Relaxed structures: Fm-3m CoSi2(111) on P-3m1 TiS2(0001)

3 cells of CoSi2(111) on 4 of TiS2(0001), with [11-2] along [11-20]; the film is strained by +5.0% and +5.0% in the plane and −2.6% along its normal. The learned potential PET-MAD placed the film on the substrate, for up to three pairs of terminations. DFT then relaxed up to 6 Å on each side of the interface, with the rest of the substrate held and the rest of the film rigid, and the same atoms of each slab alone.

The interface (12 Co, 32 S, 24 Si and 16 Ti atoms), relaxed in r2SCAN+rVV10:
84
Lattice="6.8243 0 0 -3.4122 5.9101 0 0 0 46.08" pbc="T T F"
S 1.704 0.979 7.019
S 5.116 0.979 7.019
S -0.002 3.934 7.019
S 3.41 3.934 7.019
Ti 1.701 2.942 8.43
Ti 5.113 2.942 8.43
Ti -0.005 5.897 8.43
Ti 3.407 5.897 8.43
S -0.002 1.965 9.835
S 3.411 1.965 9.835
S -1.708 4.92 9.835
S 1.704 4.92 9.835
S 1.706 0.985 12.745
S 5.118 0.985 12.745
S 0 3.94 12.745
S 3.412 3.94 12.745
Ti 0 0 14.151
Ti 3.412 0 14.151
Ti -1.706 2.955 14.151
Ti 1.706 2.955 14.151
S 0 1.97 15.558
S 3.412 1.97 15.558
S -1.706 4.925 15.558
S 1.706 4.925 15.558
S 1.706 0.985 18.469
S 5.118 0.985 18.469
S 0 3.94 18.469
S 3.412 3.94 18.469
Ti 0 0 19.875
Ti 3.412 0 19.875
Ti -1.706 2.955 19.875
Ti 1.706 2.955 19.875
S 0 1.97 21.282
S 3.412 1.97 21.282
S -1.706 4.925 21.282
S 1.706 4.925 21.282
S 1.661 0.999 24.157
S 5.08 0.965 24.158
S -0.032 3.94 24.214
S 3.387 3.947 24.157
Ti 3.388 0.041 25.539
Ti 1.707 2.908 25.542
Ti 5.043 2.944 25.514
Ti 3.378 5.907 25.529
S -1.809 4.823 27.032
S 1.633 5.04 27.034
S 0.076 1.957 27.053
S 3.385 1.973 27.052
Si -2.19 4.044 29.149
Si 1.247 5.818 29.15
Si 0.966 1.96 29.163
Co 3.399 1.969 29.347
Co 0.025 3.948 29.968
Co -3.385 5.902 30.013
Si 2.31 0.048 30.233
Si 2.306 3.884 30.227
Si 5.571 1.971 30.341
Si 2.91 1.977 31.829
Si 6.18 0.026 32.082
Si -0.64 3.94 32.057
Co 1.647 0.048 32.467
Co 1.648 3.912 32.465
Co 5.076 1.983 32.601
Si 3.938 0.003 33.269
Si 0.571 1.984 33.281
Si 3.943 3.957 33.268
Si 1.714 0.009 34.856
Si 5.126 1.979 34.856
Si 1.714 3.949 34.856
Co 3.983 0.008 35.534
Co 0.571 1.978 35.534
Co 3.983 3.948 35.534
Si 6.262 0.009 36.23
Si 2.85 1.979 36.23
Si -0.562 3.949 36.23
Si 4 0.015 37.847
Si 0.588 1.985 37.847
Si 4 3.955 37.847
Co 6.276 0.014 38.503
Co 2.863 1.984 38.503
Co -0.549 3.954 38.503
Si 1.724 0.019 39.073
Si 5.136 1.989 39.073
Si 1.724 3.959 39.073

The strained slab of Fm-3m CoSi2(111) alone (12 Co and 24 Si atoms), relaxed in r2SCAN+rVV10:
36
Lattice="6.8243 0 0 -3.4122 5.9101 0 0 0 24" pbc="T T F"
Si 3.887 0.001 7.035
Si 0.475 1.971 7.035
Si 3.887 3.941 7.034
Co 6.162 0.001 7.581
Co 2.75 1.971 7.581
Co -0.662 3.941 7.581
Si 5.024 1.97 8.213
Si 1.611 3.939 8.213
Si -1.801 5.909 8.213
Si 6.186 0.044 9.839
Si 2.774 2.014 9.839
Si -0.639 3.984 9.839
Co 1.639 0.049 10.521
Co 5.051 2.019 10.521
Co 1.639 3.989 10.521
Si 3.914 0.048 11.168
Si 0.502 2.018 11.168
Si 3.914 3.988 11.168
Si 1.611 0.004 12.805
Si 5.023 1.974 12.805
Si 1.611 3.944 12.805
Co 3.879 0.003 13.483
Co 0.467 1.972 13.483
Co 3.879 3.943 13.483
Si 6.159 0.004 14.179
Si 2.746 1.974 14.179
Si -0.666 3.944 14.179
Si 3.896 0.01 15.796
Si 0.484 1.98 15.796
Si 3.896 3.95 15.796
Co 6.172 0.009 16.452
Co 2.76 1.979 16.452
Co -0.652 3.949 16.452
Si 1.62 0.014 17.022
Si 5.032 1.984 17.022
Si 1.62 3.954 17.022
